Relaxed structures: RhGa4Al

In RhGa4Al, one Al atom in 4 was replaced by Si or Sn. All runs used one cell of 24 atoms, in which the atoms and the lattice relaxed.

RhGa4Al (I4/mcm), relaxed in BEEF-vdW (VASP):
{"group": "I4/mcm", "cell": {"a": 6.428, "c": 9.984}, "sites": [["Al", "4c", 0, 0, 0], ["Ga", "16l", 0.149, 0.351, 0.361], ["Rh", "4a", 0, 0, 0.25]]}

Si substituting for Al in RhGa4Al (I4/mcm), 1 in 4, relaxed in r2SCAN (our DFT code) (doubtful: the k-mesh, or the interpolation on it, may be too coarse):
{"group": "P4/m", "cell": {"a": 6.434, "c": 9.506}, "sites": [["Al", "1b", 0, 0, 0.5], ["Al", "1c", 0.5, 0.5, 0], ["Al", "1d", 0.5, 0.5, 0.5], ["Ga", "8l", 0.1501, 0.3485, 0.3584], ["Ga", "8l", 0.1504, 0.6475, 0.1411], ["Rh", "2g", 0, 0, 0.2438], ["Rh", "2h", 0.5, 0.5, 0.25], ["Si", "1a", 0, 0, 0]]}

Si substituting for Al in RhGa4Al (I4/mcm), 1 in 4, relaxed in PBEsol (our DFT code):
{"group": "P4/m", "cell": {"a": 6.325, "c": 9.689}, "sites": [["Al", "1b", 0, 0, 0.5], ["Al", "1c", 0.5, 0.5, 0], ["Al", "1d", 0.5, 0.5, 0.5], ["Ga", "8l", 0.1491, 0.3494, 0.3593], ["Ga", "8l", 0.1498, 0.6478, 0.1387], ["Rh", "2g", 0, 0, 0.2439], ["Rh", "2h", 0.5, 0.5, 0.25], ["Si", "1a", 0, 0, 0]]}

Si substituting for Al in RhGa4Al (I4/mcm), 1 in 4, relaxed in BEEF-vdW (VASP):
{"group": "P4/m", "cell": {"a": 6.447, "c": 9.885}, "sites": [["Al", "1b", 0, 0, 0.5], ["Al", "1c", 0.5, 0.5, 0], ["Al", "1d", 0.5, 0.5, 0.5], ["Ga", "8l", 0.1485, 0.3496, 0.3603], ["Ga", "8l", 0.1495, 0.6472, 0.1382], ["Rh", "2g", 0, 0, 0.2437], ["Rh", "2h", 0.5, 0.5, 0.2502], ["Si", "1a", 0, 0, 0]]}

Si substituting for Al in RhGa4Al (I4/mcm), 1 in 4, relaxed in HSE06 (our DFT code):
{"group": "P4/m", "cell": {"a": 6.462, "c": 9.472}, "sites": [["Al", "1b", 0, 0, 0.5], ["Al", "1c", 0.5, 0.5, 0], ["Al", "1d", 0.5, 0.5, 0.5], ["Ga", "8l", 0.1515, 0.6493, 0.1414], ["Ga", "8l", 0.1519, 0.3472, 0.3581], ["Rh", "2g", 0, 0, 0.2437], ["Rh", "2h", 0.5, 0.5, 0.2499], ["Si", "1a", 0, 0, 0]]}

Sn substituting for Al in RhGa4Al (I4/mcm), 1 in 4, relaxed in r2SCAN (our DFT code) (doubtful: the k-mesh, or the interpolation on it, may be too coarse):
{"group": "P4/m", "cell": {"a": 6.39, "c": 9.925}, "sites": [["Al", "1b", 0, 0, 0.5], ["Al", "1c", 0.5, 0.5, 0], ["Al", "1d", 0.5, 0.5, 0.5], ["Ga", "8l", 0.1498, 0.6366, 0.1519], ["Ga", "8l", 0.1515, 0.3483, 0.3646], ["Rh", "2g", 0, 0, 0.2592], ["Rh", "2h", 0.5, 0.5, 0.252], ["Sn", "1a", 0, 0, 0]]}

Sn substituting for Al in RhGa4Al (I4/mcm), 1 in 4, relaxed in PBEsol (our DFT code):
{"group": "P4/m", "cell": {"a": 6.341, "c": 9.955}, "sites": [["Al", "1b", 0, 0, 0.5], ["Al", "1c", 0.5, 0.5, 0], ["Al", "1d", 0.5, 0.5, 0.5], ["Ga", "8l", 0.1503, 0.6375, 0.1496], ["Ga", "8l", 0.1511, 0.3488, 0.3641], ["Rh", "2g", 0, 0, 0.2588], ["Rh", "2h", 0.5, 0.5, 0.252], ["Sn", "1a", 0, 0, 0]]}

Sn substituting for Al in RhGa4Al (I4/mcm), 1 in 4, relaxed in BEEF-vdW (VASP):
{"group": "P4/m", "cell": {"a": 6.479, "c": 10.133}, "sites": [["Al", "1b", 0, 0, 0.5], ["Al", "1c", 0.5, 0.5, 0], ["Al", "1d", 0.5, 0.5, 0.5], ["Ga", "8l", 0.1511, 0.6358, 0.1483], ["Ga", "8l", 0.1511, 0.3487, 0.3646], ["Rh", "2g", 0, 0, 0.26], ["Rh", "2h", 0.5, 0.5, 0.2521], ["Sn", "1a", 0, 0, 0]]}

Sn substituting for Al in RhGa4Al (I4/mcm), 1 in 4, relaxed in HSE06 (our DFT code):
{"group": "P4/m", "cell": {"a": 6.404, "c": 9.926}, "sites": [["Al", "1b", 0, 0, 0.5], ["Al", "1c", 0.5, 0.5, 0], ["Al", "1d", 0.5, 0.5, 0.5], ["Ga", "8l", 0.1504, 0.6377, 0.1522], ["Ga", "8l", 0.1537, 0.3462, 0.3647], ["Rh", "2g", 0, 0, 0.2592], ["Rh", "2h", 0.5, 0.5, 0.2519], ["Sn", "1a", 0, 0, 0]]}
